Relaxed structures: P63/mmc Ti2AlN(0001) on Fd-3m Ge(111)

7 cells of Ti2AlN(0001) on 4 of Ge(111), with [41-50] along [10-1]; the film is strained by +1.7% and +1.7% in the plane and −0.8% along its normal. The learned potential PET-MAD placed the film on the substrate, for up to three pairs of terminations. DFT then relaxed up to 6 Å on each side of the interface, with the rest of the substrate held and the rest of the film rigid, and the same atoms of each slab alone.

The interface (14 Al, 56 Ge, 4 H, 14 N and 28 Ti atoms), relaxed in r2SCAN+rVV10:
116
Lattice="8.0016 0 0 -4.0008 6.9296 0 0 0 50.4" pbc="T T F"
H 2.011 1.156 7.478
H 6.012 1.156 7.478
H 0.01 4.621 7.478
H 4.011 4.621 7.478
Ge 2.009 1.157 9.019
Ge 6.01 1.157 9.019
Ge 0.009 4.622 9.019
Ge 4.01 4.622 9.019
Ge 0.008 2.312 9.799
Ge 4.009 2.312 9.799
Ge -1.992 5.776 9.799
Ge 2.008 5.776 9.799
Ge 0.007 2.311 12.244
Ge 4.008 2.311 12.244
Ge -1.993 5.775 12.244
Ge 2.008 5.775 12.244
Ge 0.007 0.001 13.066
Ge 4.008 0.001 13.066
Ge -1.993 3.465 13.066
Ge 2.007 3.465 13.066
Ge 0 0 15.515
Ge 4.001 0 15.515
Ge -2 3.465 15.515
Ge 2 3.465 15.515
Ge 2 1.155 16.331
Ge 6.001 1.155 16.331
Ge 0 4.62 16.331
Ge 4.001 4.62 16.331
Ge 2 1.155 18.781
Ge 6.001 1.155 18.781
Ge 0 4.62 18.781
Ge 4.001 4.62 18.781
Ge 0 2.31 19.598
Ge 4.001 2.31 19.598
Ge -2 5.775 19.598
Ge 2 5.775 19.598
Ge 0 2.31 22.048
Ge 4.001 2.31 22.048
Ge -2 5.775 22.048
Ge 2 5.775 22.048
Ge 0 0 22.865
Ge 4.001 0 22.865
Ge -2 3.465 22.865
Ge 2 3.465 22.865
Ge 7.89 0.027 25.331
Ge 4.072 0.072 25.328
Ge 6.034 3.366 25.328
Ge 2.001 3.458 25.324
Ge 1.965 1.108 26.026
Ge 4.05 4.612 26.012
Ge -0.021 4.669 26.009
Ge 5.993 1.16 26.503
Ge 4.056 4.625 28.45
Ge -0.056 4.691 28.443
Ge 1.959 1.104 28.465
Ge 0.24 2.481 29.51
Ge 3.744 2.455 29.513
Ge 1.988 5.474 29.516
Ge -2.021 5.78 29.541
Ge 6.003 1.156 29.652
Ti 1.468 0.474 31.693
Ti 1.999 3.466 31.721
Ti 4.859 4.473 31.695
Ti -0.304 5.432 31.691
Ti 4.329 1.472 31.798
Ti -0.884 2.427 31.797
Ti 2.546 6.479 31.8
N -0.267 0.836 32.887
N 2.561 1.811 32.857
N 5.404 2.822 32.892
N 0.277 3.803 32.853
N 3.145 4.786 32.852
N -2.007 5.775 32.87
N 0.844 6.741 32.891
Ti 3.126 0.169 34.014
Ti 0.86 2.153 34.017
Ti 3.692 3.152 34.011
Ti -1.437 4.141 34.012
Ti 1.416 5.108 34.015
Ti 4.282 6.106 34.012
Ti 5.987 1.165 34.054
Al 1.419 0.503 36.242
Al 4.277 1.493 36.242
Al -0.867 2.483 36.242
Al 1.991 3.473 36.242
Al 4.848 4.463 36.242
Al -0.295 5.453 36.242
Al 2.562 6.442 36.242
Ti 3.135 0.171 38.436
Ti 5.993 1.161 38.436
Ti 0.849 2.151 38.436
Ti 3.707 3.141 38.436
Ti -1.437 4.131 38.436
Ti 1.42 5.12 38.436
Ti 4.278 6.111 38.436
N -0.294 0.831 39.573
N 2.564 1.821 39.573
N 5.422 2.811 39.573
N 0.278 3.801 39.573
N 3.135 4.791 39.573
N -2.009 5.781 39.573
N 0.849 6.771 39.573
Ti 1.424 0.501 40.73
Ti 4.281 1.491 40.73
Ti -0.863 2.481 40.73
Ti 1.995 3.471 40.73
Ti 4.853 4.461 40.73
Ti -0.291 5.451 40.73
Ti 2.567 6.441 40.73
Al 3.144 0.174 42.946
Al 6.001 1.164 42.946
Al 0.858 2.154 42.946
Al 3.715 3.144 42.946
Al -1.429 4.134 42.946
Al 1.429 5.124 42.946
Al 4.287 6.114 42.946

The strained slab of P63/mmc Ti2AlN(0001) alone (14 Al, 14 N and 28 Ti atoms), relaxed in r2SCAN+rVV10:
56
Lattice="8.0016 0 0 -4.0008 6.9296 0 0 0 25.6" pbc="T T F"
Ti 1.445 0.479 7.195
Ti 4.303 1.469 7.195
Ti -0.841 2.459 7.195
Ti 2.017 3.449 7.195
Ti 4.875 4.439 7.195
Ti -0.269 5.429 7.195
Ti 2.588 6.419 7.195
N -0.279 0.813 8.302
N 2.579 1.803 8.302
N 5.437 2.793 8.302
N 0.293 3.783 8.302
N 3.15 4.772 8.302
N -1.994 5.762 8.302
N 0.864 6.752 8.302
Ti 3.144 0.153 9.454
Ti 6.002 1.143 9.454
Ti 0.858 2.132 9.454
Ti 3.716 3.123 9.454
Ti -1.428 4.112 9.454
Ti 1.43 5.102 9.454
Ti 4.287 6.092 9.454
Al 1.433 0.491 11.681
Al 4.29 1.481 11.681
Al -0.854 2.471 11.681
Al 2.004 3.461 11.681
Al 4.862 4.451 11.681
Al -0.282 5.441 11.681
Al 2.576 6.431 11.681
Ti 3.148 0.159 13.874
Ti 6.006 1.149 13.874
Ti 0.862 2.139 13.874
Ti 3.72 3.129 13.874
Ti -1.424 4.119 13.874
Ti 1.434 5.109 13.874
Ti 4.292 6.099 13.874
N -0.28 0.819 15.011
N 2.577 1.809 15.011
N 5.435 2.799 15.011
N 0.291 3.789 15.011
N 3.149 4.779 15.011
N -1.995 5.769 15.011
N 0.863 6.759 15.011
Ti 1.437 0.489 16.169
Ti 4.295 1.479 16.169
Ti -0.849 2.469 16.169
Ti 2.009 3.459 16.169
Ti 4.866 4.449 16.169
Ti -0.278 5.439 16.169
Ti 2.58 6.429 16.169
Al 3.157 0.162 18.384
Al 6.015 1.153 18.384
Al 0.871 2.142 18.384
Al 3.729 3.132 18.384
Al -1.415 4.122 18.384
Al 1.443 5.112 18.384
Al 4.3 6.102 18.384
